Relaxed structures: P4/nmm SrHBr(001) on F-43m InP(100)

2 cells of SrHBr(001) on 2 of InP(100), with [1-10] along [001]; the film is strained by −1.2% and −1.2% in the plane and +1.8% along its normal. The learned potential PET-MAD placed the film on the substrate, for up to three pairs of terminations. DFT then relaxed up to 6 Å on each side of the interface, with the rest of the substrate held and the rest of the film rigid, and the same atoms of each slab alone.

The interface (12 Br, 12 H, 16 In, 16 P and 12 Sr atoms), relaxed in r2SCAN+rVV10:
68
Lattice="4.162 4.162 0 -4.162 4.162 0 0 0 57.6" pbc="T T F"
In -0.001 0.005 7.128
P 0.001 2.387 7.336
P 0.001 5.946 7.333
In -2.08 6.242 8.888
In 2.078 6.242 8.889
P -2.088 4.161 10.376
P 2.088 4.16 10.377
In 0 0 11.84
In 0 4.162 11.84
P 0 2.081 13.312
P 0 6.243 13.312
In -2.081 2.081 14.783
In 2.081 2.081 14.783
P -2.081 4.162 16.255
P 2.081 4.162 16.255
In 0 0 17.726
In 0 4.162 17.726
P 0 2.081 19.198
P 0 6.243 19.198
In -2.081 2.081 20.669
In 2.081 2.081 20.669
P -2.081 4.162 22.141
P 2.081 4.162 22.141
In 0 0 23.612
In 0 4.162 23.612
P 0.001 2.092 25.08
P 0.001 6.232 25.08
In -2.08 2.081 26.567
In -2.08 6.243 26.567
P -2.383 4.162 28.102
P 2.386 4.162 28.102
In 0.002 4.162 28.37
Br 0.004 2.123 30.611
Br 0.004 6.202 30.611
Sr -2.092 4.162 31.766
Sr 2.1 4.162 31.766
H -2.077 2.081 33.135
H -4.158 4.162 33.117
H 0.004 4.162 33.145
H -2.077 6.243 33.135
Sr 0.004 2.087 34.512
Sr 0.004 6.237 34.512
Br -2.077 4.162 35.685
Br 2.085 4.162 35.685
Br 0.006 2.082 37.906
Br 0.006 6.244 37.906
Sr -2.075 4.163 39.099
Sr 2.087 4.163 39.099
H -2.079 2.084 40.483
H 2.083 2.084 40.483
H -4.154 4.161 40.481
H 0.008 4.161 40.481
Sr 0.004 2.081 41.866
Sr 0.004 6.243 41.866
Br -2.077 4.162 43.058
Br 2.085 4.162 43.058
Br 0.006 2.082 45.279
Br 0.006 6.244 45.279
Sr -2.081 4.165 46.482
Sr 2.081 4.165 46.482
H -2.077 2.087 47.854
H 2.085 2.087 47.854
H -4.159 4.163 47.854
H 0.003 4.163 47.854
Sr 0.006 2.085 49.215
Sr 0.006 6.247 49.215
Br -2.076 4.167 50.519
Br 2.086 4.167 50.519

The strained slab of P4/nmm SrHBr(001) alone (12 Br, 12 H and 12 Sr atoms), relaxed in r2SCAN+rVV10:
36
Lattice="4.162 4.162 0 -4.162 4.162 0 0 0 33.6" pbc="T T F"
Br 0.007 2.08 6.767
Br 0.007 6.245 6.766
Sr -2.074 4.164 8.066
Sr 2.091 4.165 8.068
H -2.073 2.081 9.43
H -4.156 4.163 9.43
H 0.006 4.164 9.429
H -2.072 6.242 9.43
Sr 0.008 2.083 10.797
Sr 0.008 6.243 10.8
Br -2.074 4.159 12
Br 2.088 4.159 12
Br 0.009 2.08 14.22
Br 0.01 6.242 14.22
Sr -2.071 4.161 15.413
Sr 2.091 4.161 15.413
H -2.076 2.081 16.797
H -4.15 4.158 16.796
H 0.012 4.158 16.796
H -2.076 6.243 16.797
Sr 0.007 2.078 18.18
Sr 0.007 6.24 18.18
Br -2.074 4.159 19.373
Br 2.088 4.159 19.373
Br 0.009 2.08 21.593
Br 0.01 6.242 21.593
Sr -2.077 4.163 22.797
Sr 2.085 4.163 22.797
H -2.074 2.084 24.169
H -4.155 4.161 24.168
H 0.007 4.16 24.168
H -2.074 6.246 24.169
Sr 0.009 2.082 25.529
Sr 0.009 6.244 25.529
Br -2.073 4.164 26.834
Br 2.089 4.164 26.834

The interface (12 Br, 12 H, 16 In, 16 P and 12 Sr atoms), relaxed in r2SCAN+rVV10:
68
Lattice="4.162 4.162 0 -4.162 4.162 0 0 0 60.48" pbc="T T F"
P 0.004 6.188 7.139
In -1.606 6.25 8.961
In 1.603 6.253 8.971
P -2.086 4.17 10.372
P 2.081 4.167 10.369
In -0.003 0.025 11.868
In -0.002 4.137 11.864
P 0 2.081 13.332
P 0 6.243 13.332
In -2.081 2.081 14.804
In 2.081 2.081 14.804
P -2.081 4.162 16.275
P 2.081 4.162 16.275
In 0 0 17.747
In 0 4.162 17.747
P 0 2.081 19.218
P 0 6.243 19.218
In -2.081 2.081 20.69
In 2.081 2.081 20.69
P -2.081 4.162 22.161
P 2.081 4.162 22.161
In 0 0 23.633
In 0 4.162 23.633
P 0 2.081 25.104
P 0 6.243 25.104
In -2.074 6.243 26.545
In 2.065 6.243 26.62
P 2.185 4.112 28.068
P -1.977 4.212 28.068
In 0.142 0.426 29.512
In 0.142 3.737 29.512
P -0.782 2.082 31.051
Br 1.914 4.123 33.312
Br -2.249 4.193 33.312
Sr -0.162 2.077 34.505
Sr -0.154 6.239 34.611
H 1.925 2.077 35.928
H -0.153 4.153 35.923
H 4.009 4.162 35.924
H 1.934 6.239 35.919
Sr -2.232 4.159 37.301
Sr 1.93 4.156 37.301
Br -0.151 2.077 38.478
Br -0.151 6.239 38.478
Br -2.23 4.159 40.698
Br 1.933 4.159 40.698
Sr -0.148 2.078 41.891
Sr -0.149 6.24 41.891
H 1.935 2.075 43.274
H -0.153 4.16 43.275
H 4.009 4.16 43.275
H 1.935 6.237 43.274
Sr -2.232 4.157 44.658
Sr 1.93 4.157 44.658
Br -0.151 2.077 45.851
Br -0.151 6.239 45.851
Br -2.23 4.159 48.071
Br 1.933 4.159 48.071
Sr -0.154 2.08 49.275
Sr -0.154 6.242 49.275
H 1.93 2.078 50.646
H -0.151 4.164 50.647
H 4.011 4.164 50.647
H 1.93 6.24 50.646
Sr -2.23 4.161 52.007
Sr 1.932 4.161 52.007
Br -0.15 2.081 53.311
Br -0.15 6.243 53.311
